Relaxed structures: F-43m InAs(110) on Imma Zn2SnO4(010) [spinel (110)]

2 cells of InAs(110) on 1 of Zn2SnO4(010), with [001] along [100]; the film is strained by +0.6% and −1.7% in the plane and +0.7% along its normal. The learned potential PET-MAD placed the film on the substrate, for up to three pairs of terminations. DFT then relaxed up to 6 Å on each side of the interface, with the rest of the substrate held and the rest of the film rigid, and the same atoms of each slab alone.

The strained slab of F-43m InAs(110) alone (22 As and 22 In atoms), relaxed in r2SCAN+rVV10:
44
Lattice="5.9844 0 0 0 8.6596 0 0 0 35.84" pbc="T T F"
As 0.487 4.287 6.835
As 0.487 8.616 6.835
In 5.196 2.122 7.561
In 5.194 6.452 7.561
In 1.754 4.285 9.168
In 1.753 8.617 9.168
As 3.253 2.121 9.285
As 3.251 6.451 9.286
As 0.3 4.282 11.396
As 0.299 8.611 11.397
In 4.777 2.116 11.452
In 4.776 6.446 11.453
As 3.26 2.112 13.585
In 1.764 4.277 13.585
As 3.26 6.441 13.585
In 1.764 8.606 13.585
In 4.756 2.112 15.752
As 0.268 4.277 15.752
In 4.756 6.441 15.752
As 0.268 8.606 15.752
As 3.26 2.112 17.919
In 1.764 4.277 17.919
As 3.26 6.441 17.919
In 1.764 8.606 17.919
In 4.756 2.112 20.087
As 0.268 4.277 20.087
In 4.756 6.441 20.087
As 0.268 8.606 20.087
As 3.26 2.112 22.254
In 1.764 4.277 22.254
As 3.26 6.441 22.254
In 1.764 8.606 22.254
In 4.777 2.117 24.388
As 0.3 4.282 24.443
In 4.777 6.447 24.388
As 0.3 8.611 24.443
As 3.252 2.122 26.553
As 3.252 6.451 26.553
In 1.754 4.287 26.672
In 1.754 8.616 26.672
In 5.194 2.122 28.277
In 5.194 6.452 28.277
As 0.487 4.286 29.005
As 0.487 8.616 29.005

The interface (22 As, 22 In, 64 O, 16 Sn and 32 Zn atoms), relaxed in r2SCAN+rVV10:
156
Lattice="5.9844 0 0 0 8.6596 0 0 0 60.48" pbc="T T F"
O 2.995 2.173 6.546
O 0.005 2.157 6.55
O 2.994 6.004 6.64
O 0.005 6.984 6.643
Sn 0.003 0.271 6.787
Sn 2.993 4.059 6.786
Zn 1.502 6.497 8.026
Zn 4.493 6.492 8.024
O 1.439 0.024 8.264
O 4.549 0.022 8.261
Zn 2.995 1.258 8.279
Zn 0.001 3.07 8.282
O 1.557 4.306 8.261
O 4.429 4.306 8.262
O 2.991 6.412 9.578
O 5.983 6.577 9.578
Sn 2.993 4.396 9.802
Sn 0 8.593 9.802
O 0 1.984 9.917
O 2.993 2.345 9.914
Zn 1.499 2.163 11.332
Zn 4.491 2.166 11.333
O 1.59 4.351 11.342
O 4.395 4.352 11.343
Zn 0.001 5.582 11.302
Zn 2.993 7.408 11.302
O 1.402 8.638 11.342
O 4.583 8.639 11.342
O 0 2.038 12.785
O 2.992 2.292 12.785
Sn 0 0 12.89
Sn 2.992 4.33 12.89
O 2.992 6.368 12.996
O 0 6.622 12.996
Zn 2.992 1.222 14.449
Zn 0 3.108 14.449
O 1.593 4.335 14.449
O 4.391 4.335 14.449
Zn 1.496 6.495 14.449
Zn 4.488 6.495 14.449
O 1.399 8.654 14.449
O 4.585 8.654 14.449
O 2.992 6.368 15.903
O 0 6.622 15.903
Sn 0 0 16.008
Sn 2.992 4.33 16.008
O 0 2.038 16.114
O 2.992 2.292 16.114
O 1.399 0.006 17.567
O 4.585 0.006 17.567
Zn 1.496 2.165 17.567
Zn 4.488 2.165 17.567
O 1.593 4.324 17.567
O 4.391 4.324 17.567
Zn 0 5.552 17.567
Zn 2.992 7.438 17.567
O 0 2.038 19.021
O 2.992 2.292 19.021
Sn 0 0 19.126
Sn 2.992 4.33 19.126
O 2.992 6.368 19.232
O 0 6.622 19.232
Zn 2.992 1.222 20.685
Zn 0 3.108 20.685
O 1.593 4.335 20.685
O 4.391 4.335 20.685
Zn 1.496 6.495 20.685
Zn 4.488 6.495 20.685
O 1.399 8.654 20.685
O 4.585 8.654 20.685
O 2.992 6.368 22.139
O 0 6.622 22.139
Sn 0 0 22.244
Sn 2.992 4.33 22.244
O 0 2.038 22.35
O 2.992 2.292 22.35
O 1.399 0.006 23.803
O 4.585 0.006 23.803
Zn 1.496 2.165 23.803
Zn 4.488 2.165 23.803
O 1.593 4.324 23.803
O 4.391 4.324 23.803
Zn 0 5.552 23.803
Zn 2.992 7.438 23.803
O 5.983 2.043 25.241
O 2.995 2.29 25.253
Sn 5.982 0.013 25.37
Sn 2.996 4.322 25.369
O 2.998 6.361 25.443
O 5.98 6.632 25.44
Zn 1.489 6.486 26.847
Zn 2.985 1.209 26.886
Zn 0.012 3.163 26.856
O 4.378 4.349 26.945
O 1.608 4.36 26.907
Zn 4.495 6.487 26.858
O 1.397 8.635 26.914
O 4.586 8.642 26.942
O 3.004 6.371 28.312
O 5.972 6.632 28.311
O 5.981 2.035 28.464
Sn 0.003 8.647 28.538
O 2.999 2.28 28.557
Sn 2.988 4.349 28.554
Zn 2.916 7.833 29.467
Zn 0.105 5.371 29.746
Zn 4.546 2.222 29.791
O 1.428 0.169 29.934
Zn 1.437 2.2 29.927
O 1.561 4.179 29.904
O 4.473 0.163 30.007
O 4.435 4.229 30.047
As 0.219 6.433 31.995
As 0.133 2.232 32.096
In 4.897 8.619 32.179
In 4.635 4.383 32.283
As 3.061 8.592 34.119
In 1.546 6.442 34.232
In 1.552 2.071 34.276
As 2.981 4.263 34.275
In 4.488 8.602 36.348
As 0.025 2.092 36.406
In 4.552 4.283 36.39
As 0.039 6.462 36.386
In 1.537 2.109 38.547
As 3.033 4.274 38.547
In 1.537 6.439 38.547
As 3.033 8.604 38.547
As 0.041 2.109 40.714
In 4.529 4.274 40.714
As 0.041 6.439 40.714
In 4.529 8.604 40.714
In 1.537 2.109 42.882
As 3.033 4.274 42.882
In 1.537 6.439 42.882
As 3.033 8.604 42.882
As 0.041 2.109 45.049
In 4.529 4.274 45.049
As 0.041 6.439 45.049
In 4.529 8.604 45.049
In 1.537 2.109 47.216
As 3.033 4.274 47.216
In 1.537 6.439 47.216
As 3.033 8.604 47.216
In 4.55 4.279 49.35
In 4.55 8.609 49.35
As 0.073 2.114 49.405
As 0.073 6.444 49.405
As 3.025 4.284 51.515
As 3.025 8.614 51.515
In 1.527 2.119 51.634
In 1.527 6.449 51.634
In 4.968 4.284 53.239
In 4.968 8.614 53.239
As 0.26 2.119 53.967
As 0.26 6.449 53.967
